Relaxed crystal structures

ZnFeVO4 (Imma), relaxed in r2SCAN+U:
{"group": "Imma", "cell": {"a": 5.953, "b": 5.925, "c": 8.476}, "sites": [["Zn", "4e", 0, 0.25, 0.6261], ["Fe", "4c", 0.25, 0.25, 0.25], ["V", "4a", 0, 0, 0], ["O", "8h", 0, 0.0188, 0.2389], ["O", "8i", 0.2288, 0.25, 0.0087]]}

ZnMnFeO4 (C2/c), relaxed in r2SCAN+U:
{"group": "C2/c", "cell": {"a": 8.289, "b": 8.264, "c": 6.013, "beta": 133.01}, "sites": [["Zn", "4e", 0, 0.3793, 0.25], ["Mn", "4c", 0.25, 0.25, 0], ["Fe", "4a", 0, 0, 0], ["O", "8f", 0.0185, 0.241, 0.0027], ["O", "8f", 0.2294, 0.0148, 0.9698]]}

MgFeMoO4 (Imma), relaxed in r2SCAN+U:
{"group": "Imma", "cell": {"a": 6.008, "b": 6.143, "c": 8.533}, "sites": [["Fe", "4e", 0, 0.25, 0.6324], ["Mg", "4c", 0.25, 0.25, 0.25], ["Mo", "4a", 0, 0, 0], ["O", "8h", 0, 0.0114, 0.246], ["O", "8i", 0.2419, 0.25, 0.003]]}

FeAlMoO4 (Imma), relaxed in r2SCAN+U:
{"group": "Imma", "cell": {"a": 5.856, "b": 5.992, "c": 8.72}, "sites": [["Fe", "4e", 0, 0.25, 0.6344], ["Al", "4c", 0.25, 0.25, 0.25], ["Mo", "4a", 0, 0, 0], ["O", "8h", 0, 0.0347, 0.2434], ["O", "8i", 0.2502, 0.25, 0.0342]]}

MgFeMoO4 (Imma), relaxed in r2SCAN+U:
{"group": "Imma", "cell": {"a": 6.101, "b": 6.03, "c": 8.706}, "sites": [["Mg", "4e", 0, 0.25, 0.6232], ["Fe", "4c", 0.25, 0.25, 0.25], ["Mo", "4a", 0, 0, 0], ["O", "8h", 0, 0.0202, 0.2438], ["O", "8i", 0.2445, 0.25, 0.0162]]}

ZnFeRuO4 (Imma), relaxed in r2SCAN+U:
{"group": "Imma", "cell": {"a": 6.022, "b": 5.89, "c": 8.584}, "sites": [["Zn", "4e", 0, 0.25, 0.628], ["Fe", "4c", 0.25, 0.25, 0.25], ["Ru", "4a", 0, 0, 0], ["O", "8h", 0, 0.0188, 0.2404], ["O", "8i", 0.2373, 0.25, 0.0103]]}

LiFeRhO4 (Imma), relaxed in r2SCAN+U:
{"group": "Imma", "cell": {"a": 5.787, "b": 6.004, "c": 8.269}, "sites": [["Fe", "4e", 0, 0.25, 0.6394], ["Li", "4c", 0.25, 0.25, 0.25], ["Rh", "4a", 0, 0, 0], ["O", "8h", 0, 0.0044, 0.2357], ["O", "8i", 0.2317, 0.25, -0.001]]}

LiFeRuO4 (Imma), relaxed in r2SCAN+U:
{"group": "Imma", "cell": {"a": 5.852, "b": 6.107, "c": 8.151}, "sites": [["Fe", "4e", 0, 0.25, 0.6349], ["Li", "4c", 0.25, 0.25, 0.25], ["Ru", "4a", 0, 0, 0], ["O", "8h", 0, 0.0002, 0.2349], ["O", "8i", 0.2293, 0.25, -0.0006]]}

LiFeRuO4 (Imma), relaxed in r2SCAN:
{"group": "Imma", "cell": {"a": 5.836, "b": 6.096, "c": 8.136}, "sites": [["Fe", "4e", 0, 0.25, 0.6353], ["Li", "4c", 0.25, 0.25, 0.25], ["Ru", "4a", 0, 0, 0], ["O", "8h", 0, -0.0017, 0.2351], ["O", "8i", 0.2301, 0.25, -0.0004]]}

LiFeMoO4 (Imma), relaxed in r2SCAN+U:
{"group": "Imma", "cell": {"a": 5.968, "b": 6.197, "c": 8.184}, "sites": [["Fe", "4e", 0, 0.25, 0.6299], ["Li", "4c", 0.25, 0.25, 0.25], ["Mo", "4a", 0, 0, 0], ["O", "8h", 0, 0.0012, 0.2384], ["O", "8i", 0.2315, 0.25, 0]]}

LiFeRuO4 (Imma), relaxed in r2SCAN+U:
{"group": "Imma", "cell": {"a": 6.001, "b": 5.758, "c": 8.607}, "sites": [["Li", "4e", 0, 0.25, 0.6287], ["Fe", "4c", 0.25, 0.25, 0.25], ["Ru", "4a", 0, 0, 0], ["O", "8h", 0, 0.0175, 0.2299], ["O", "8i", 0.2367, 0.25, 0.0128]]}

LiFeRuO4 (Cm), relaxed in r2SCAN+U:
{"group": "Cm", "cell": {"a": 10.348, "b": 5.819, "c": 5.965, "beta": 125.11}, "sites": [["Fe", "2a", 0.635, 0, 0.635], ["Li", "2a", 0.8656, 0, 0.3749], ["Li", "2a", 0.2384, 0, -0.0049], ["Fe", "2a", 0.2431, 0, 0.4849], ["Ru", "4b", -0.002, 0.7432, 0.0041], ["O", "4b", 0.2242, 0.7584, 0.2351], ["O", "4b", 0.7575, 0.734, 0.7518], ["O", "2a", 0.9943, 0, 0.7859], ["O", "2a", -0.0022, 0, 0.2259], ["O", "2a", 0.4932, 0, 0.2439], ["O", "2a", 0.4903, 0, 0.7424]]}
